Relaxed structures from a DFT study of SiI3 adsorbed on Mo(321)

They can include metastable forms and reference structures, such as a clean host or a free molecule. Learned potentials proposed many of the starting structures, and made any amorphous part.

A slab (I3Mo66Si), relaxed in rev-vdW-DF2 with the first 30 atoms held:
70
Lattice="9.9571 0 0 -1.9914 11.1768 0 0 0 25" pbc="T T F"
Mo 0 0 6
Mo 7.966 1.863 6
Mo 5.974 3.726 6
Mo 3.983 5.588 6
Mo 1.991 7.451 6
Mo 0 9.314 6
Mo 2.987 0.532 6.841
Mo 0.996 2.395 6.841
Mo 8.961 4.258 6.841
Mo 6.97 6.121 6.841
Mo 4.978 7.983 6.841
Mo 2.987 9.846 6.841
Mo 5.974 1.065 7.683
Mo 3.983 2.927 7.683
Mo 1.991 4.79 7.683
Mo 0 6.653 7.683
Mo 7.966 8.516 7.683
Mo 5.974 10.379 7.683
Mo 8.961 1.597 8.525
Mo 6.97 3.46 8.525
Mo 4.978 5.322 8.525
Mo 2.987 7.185 8.525
Mo 0.996 9.048 8.525
Mo -0.996 10.911 8.525
Mo 3.983 0.266 9.366
Mo 1.991 2.129 9.366
Mo 0 3.992 9.366
Mo 7.966 5.854 9.366
Mo 5.974 7.717 9.366
Mo 3.983 9.58 9.366
Mo 6.991 0.789 10.214
Mo 4.999 2.655 10.214
Mo 3.007 4.527 10.216
Mo 1.018 6.382 10.221
Mo -0.968 8.245 10.219
Mo 6.997 10.104 10.216
Mo 0.035 1.308 11.068
Mo 8 3.17 11.05
Mo 6.011 5.029 11.057
Mo 4.021 6.899 11.065
Mo 2.041 8.759 11.076
Mo 0.044 10.622 11.067
Mo 2.999 1.854 11.852
Mo 1.026 3.71 11.908
Mo -0.965 5.569 11.915
Mo 7.008 7.433 11.904
Mo 5.024 9.302 11.911
Mo 3.023 11.164 11.918
Mo 5.979 2.377 12.748
Mo 3.988 4.231 12.742
Mo 7.998 0.517 12.773
Mo 2.008 6.114 12.78
Mo 0.045 7.969 12.779
Mo 8.01 9.817 12.774
Mo 1.016 1.061 13.462
Mo 8.95 2.917 13.507
Mo 6.945 4.765 13.465
Mo 4.94 6.692 13.474
Mo 2.973 8.547 13.497
Mo 1 10.417 13.486
Mo 2.029 3.417 14.215
Mo -0.017 5.333 14.247
Mo 7.92 7.171 14.236
Mo 5.95 9.072 14.249
Mo 3.975 1.609 14.274
Mo 4.036 10.876 14.279
I 6.167 5.682 16.12
I 9.339 3.221 16.321
I 5.508 1.3 16.627
Si 6.992 3.514 17.665

A slab (I3Mo66Si), relaxed in rev-vdW-DF2 with the first 30 atoms held:
70
Lattice="9.9571 0 0 -1.9914 11.1768 0 0 0 25" pbc="T T F"
Mo 0 0 6
Mo 7.966 1.863 6
Mo 5.974 3.726 6
Mo 3.983 5.588 6
Mo 1.991 7.451 6
Mo 0 9.314 6
Mo 2.987 0.532 6.841
Mo 0.996 2.395 6.841
Mo 8.961 4.258 6.841
Mo 6.97 6.121 6.841
Mo 4.978 7.983 6.841
Mo 2.987 9.846 6.841
Mo 5.974 1.065 7.683
Mo 3.983 2.927 7.683
Mo 1.991 4.79 7.683
Mo 0 6.653 7.683
Mo 7.966 8.516 7.683
Mo 5.974 10.379 7.683
Mo 8.961 1.597 8.525
Mo 6.97 3.46 8.525
Mo 4.978 5.322 8.525
Mo 2.987 7.185 8.525
Mo 0.996 9.048 8.525
Mo -0.996 10.911 8.525
Mo 3.983 0.266 9.366
Mo 1.991 2.129 9.366
Mo 0 3.992 9.366
Mo 7.966 5.854 9.366
Mo 5.974 7.717 9.366
Mo 3.983 9.58 9.366
Mo 6.995 0.787 10.209
Mo 5 2.652 10.219
Mo 3.003 4.515 10.217
Mo 1.019 6.385 10.218
Mo -0.97 8.239 10.217
Mo 6.992 10.108 10.217
Mo 0.042 1.315 11.072
Mo 8.004 3.171 11.069
Mo 6.012 5.032 11.059
Mo 4.021 6.897 11.066
Mo 2.039 8.758 11.072
Mo 0.044 10.616 11.066
Mo 3.003 1.836 11.896
Mo 1.01 3.715 11.883
Mo -0.953 5.563 11.922
Mo 7.011 7.427 11.907
Mo 5.019 9.291 11.91
Mo 3.03 11.155 11.896
Mo 5.97 2.374 12.726
Mo 3.974 4.233 12.745
Mo 8.001 0.514 12.756
Mo 2.011 6.106 12.767
Mo 0.036 7.975 12.779
Mo 8.008 9.817 12.769
Mo 1.005 1.091 13.462
Mo 8.911 2.926 13.53
Mo 6.941 4.774 13.481
Mo 4.945 6.693 13.49
Mo 2.966 8.55 13.493
Mo 1.005 10.391 13.494
Mo 3.981 1.533 14.239
Mo 0.032 5.302 14.225
Mo 7.959 7.176 14.229
Mo 5.962 9.053 14.228
Mo 2.007 3.462 14.265
Mo 4.039 10.932 14.279
I 7.496 1.711 15.939
I 6.112 5.695 16.102
I 3.501 2.68 16.749
Si 6.048 3.357 17.622

A slab (I3Mo66Si), relaxed in rev-vdW-DF2 with the first 30 atoms held:
70
Lattice="9.9571 0 0 -1.9914 11.1768 0 0 0 25" pbc="T T F"
Mo 0 0 6
Mo 7.966 1.863 6
Mo 5.974 3.726 6
Mo 3.983 5.588 6
Mo 1.991 7.451 6
Mo 0 9.314 6
Mo 2.987 0.532 6.841
Mo 0.996 2.395 6.841
Mo 8.961 4.258 6.841
Mo 6.97 6.121 6.841
Mo 4.978 7.983 6.841
Mo 2.987 9.846 6.841
Mo 5.974 1.065 7.683
Mo 3.983 2.927 7.683
Mo 1.991 4.79 7.683
Mo 0 6.653 7.683
Mo 7.966 8.516 7.683
Mo 5.974 10.379 7.683
Mo 8.961 1.597 8.525
Mo 6.97 3.46 8.525
Mo 4.978 5.322 8.525
Mo 2.987 7.185 8.525
Mo 0.996 9.048 8.525
Mo -0.996 10.911 8.525
Mo 3.983 0.266 9.366
Mo 1.991 2.129 9.366
Mo 0 3.992 9.366
Mo 7.966 5.854 9.366
Mo 5.974 7.717 9.366
Mo 3.983 9.58 9.366
Mo 6.988 0.781 10.209
Mo 4.997 2.66 10.197
Mo 3.001 4.514 10.203
Mo 1.019 6.394 10.215
Mo -0.971 8.255 10.226
Mo 6.974 10.107 10.221
Mo 0.03 1.3 11.042
Mo 8.002 3.167 11.054
Mo 6.01 5.034 11.055
Mo 4.03 6.906 11.068
Mo 2.024 8.773 11.088
Mo 0.034 10.626 11.059
Mo 3.009 1.835 11.911
Mo 1.005 3.718 11.883
Mo -0.95 5.572 11.884
Mo 6.999 7.406 11.907
Mo 2.998 11.165 11.914
Mo 5.008 9.303 11.95
Mo 6.058 2.349 12.694
Mo 3.985 4.236 12.705
Mo 8.005 9.801 12.73
Mo 8.011 0.522 12.825
Mo 2 6.115 12.754
Mo 0.02 7.988 12.773
Mo 0.996 1.075 13.478
Mo 8.958 2.983 13.456
Mo 6.957 4.779 13.504
Mo 4.96 6.673 13.536
Mo 3.014 8.439 13.512
Mo 0.959 10.424 13.629
Mo 7.971 7.149 14.225
Mo 6.061 8.981 14.247
Mo 4.136 1.721 14.303
Mo 1.846 3.464 14.261
Mo -0.01 5.314 14.251
Mo 3.772 10.97 14.332
I 4.906 4.369 15.517
Si 2.167 1.117 15.632
I 8.129 0.209 15.764
I 2.206 9.262 16.039

A slab (I3Mo66Si), relaxed in rev-vdW-DF2 with the first 30 atoms held:
70
Lattice="9.9571 0 0 -1.9914 11.1768 0 0 0 25" pbc="T T F"
Mo 0 0 6
Mo 7.966 1.863 6
Mo 5.974 3.726 6
Mo 3.983 5.588 6
Mo 1.991 7.451 6
Mo 0 9.314 6
Mo 2.987 0.532 6.841
Mo 0.996 2.395 6.841
Mo 8.961 4.258 6.841
Mo 6.97 6.121 6.841
Mo 4.978 7.983 6.841
Mo 2.987 9.846 6.841
Mo 5.974 1.065 7.683
Mo 3.983 2.927 7.683
Mo 1.991 4.79 7.683
Mo 0 6.653 7.683
Mo 7.966 8.516 7.683
Mo 5.974 10.379 7.683
Mo 8.961 1.597 8.525
Mo 6.97 3.46 8.525
Mo 4.978 5.322 8.525
Mo 2.987 7.185 8.525
Mo 0.996 9.048 8.525
Mo -0.996 10.911 8.525
Mo 3.983 0.266 9.366
Mo 1.991 2.129 9.366
Mo 0 3.992 9.366
Mo 7.966 5.854 9.366
Mo 5.974 7.717 9.366
Mo 3.983 9.58 9.366
Mo 6.995 0.795 10.216
Mo 5.001 2.655 10.213
Mo 3.008 4.521 10.217
Mo 1.019 6.377 10.213
Mo -0.975 8.243 10.223
Mo 6.989 10.105 10.217
Mo 0.033 10.625 11.048
Mo 0.046 1.305 11.069
Mo 8.008 3.174 11.063
Mo 6.015 5.033 11.066
Mo 4.022 6.906 11.076
Mo 2.032 8.752 11.08
Mo 3.027 1.844 11.905
Mo 1.033 3.71 11.908
Mo -0.965 5.567 11.868
Mo 6.992 7.429 11.895
Mo 5 9.308 11.894
Mo 3.024 11.156 11.909
Mo -0.004 7.946 12.74
Mo 7.998 0.526 12.767
Mo 6.001 2.38 12.766
Mo 4.014 4.241 12.769
Mo 2.004 6.1 12.784
Mo 7.969 9.825 12.757
Mo 0.979 1.078 13.478
Mo 8.944 2.969 13.484
Mo 6.966 4.806 13.475
Mo 4.963 6.688 13.474
Mo 2.975 8.487 13.526
Mo 0.957 10.416 13.479
Mo 3.966 1.638 14.244
Mo 1.991 3.411 14.24
Mo 7.968 7.124 14.232
Mo 3.997 10.909 14.21
Mo 0.038 5.262 14.296
Mo 6.002 9.073 14.265
I 1.801 9.463 16.049
I 7.501 8.297 16.748
I 0.617 5.659 16.992
Si 0.087 8.12 17.858

A slab (I3Mo66Si), relaxed in rev-vdW-DF2 with the first 30 atoms held:
70
Lattice="9.9571 0 0 -1.9914 11.1768 0 0 0 25" pbc="T T F"
Mo 0 0 6
Mo 7.966 1.863 6
Mo 5.974 3.726 6
Mo 3.983 5.588 6
Mo 1.991 7.451 6
Mo 0 9.314 6
Mo 2.987 0.532 6.841
Mo 0.996 2.395 6.841
Mo 8.961 4.258 6.841
Mo 6.97 6.121 6.841
Mo 4.978 7.983 6.841
Mo 2.987 9.846 6.841
Mo 5.974 1.065 7.683
Mo 3.983 2.927 7.683
Mo 1.991 4.79 7.683
Mo 0 6.653 7.683
Mo 7.966 8.516 7.683
Mo 5.974 10.379 7.683
Mo 8.961 1.597 8.525
Mo 6.97 3.46 8.525
Mo 4.978 5.322 8.525
Mo 2.987 7.185 8.525
Mo 0.996 9.048 8.525
Mo -0.996 10.911 8.525
Mo 3.983 0.266 9.366
Mo 1.991 2.129 9.366
Mo 0 3.992 9.366
Mo 7.966 5.854 9.366
Mo 5.974 7.717 9.366
Mo 3.983 9.58 9.366
Mo 6.992 0.805 10.215
Mo 4.998 2.662 10.212
Mo 2.996 4.525 10.208
Mo 1.011 6.394 10.222
Mo -0.982 8.252 10.226
Mo 6.991 10.116 10.223
Mo 6.001 5.037 11.026
Mo 0.032 1.319 11.076
Mo 8.008 3.172 11.065
Mo 4.021 6.899 11.061
Mo 2.022 8.766 11.064
Mo 0.04 10.623 11.072
Mo 2.988 1.861 11.849
Mo 4.985 9.323 11.844
Mo 5.001 0.005 11.909
Mo 1.018 3.739 11.92
Mo -0.983 5.592 11.871
Mo 6.975 7.456 11.921
Mo 5.965 2.357 12.747
Mo 3.995 4.216 12.739
Mo 2.002 6.105 12.74
Mo 7.978 0.496 12.779
Mo -0.011 7.945 12.784
Mo 7.958 9.812 12.782
Mo 6.925 4.816 13.441
Mo 4.967 6.711 13.449
Mo 2.997 8.557 13.445
Mo 1.004 1.098 13.458
Mo 8.963 2.974 13.537
Mo 0.971 10.424 13.463
Mo 3.957 1.618 14.301
Mo 2.098 3.403 14.288
Mo 5.953 9.078 14.333
Mo 4.046 10.817 14.291
Mo 0.02 5.361 14.396
Mo 8.013 7.05 14.361
Si 8.018 4.466 15.582
I 1.804 4.973 16.542
I 5.188 0.844 16.659
I 7.155 8.394 16.693
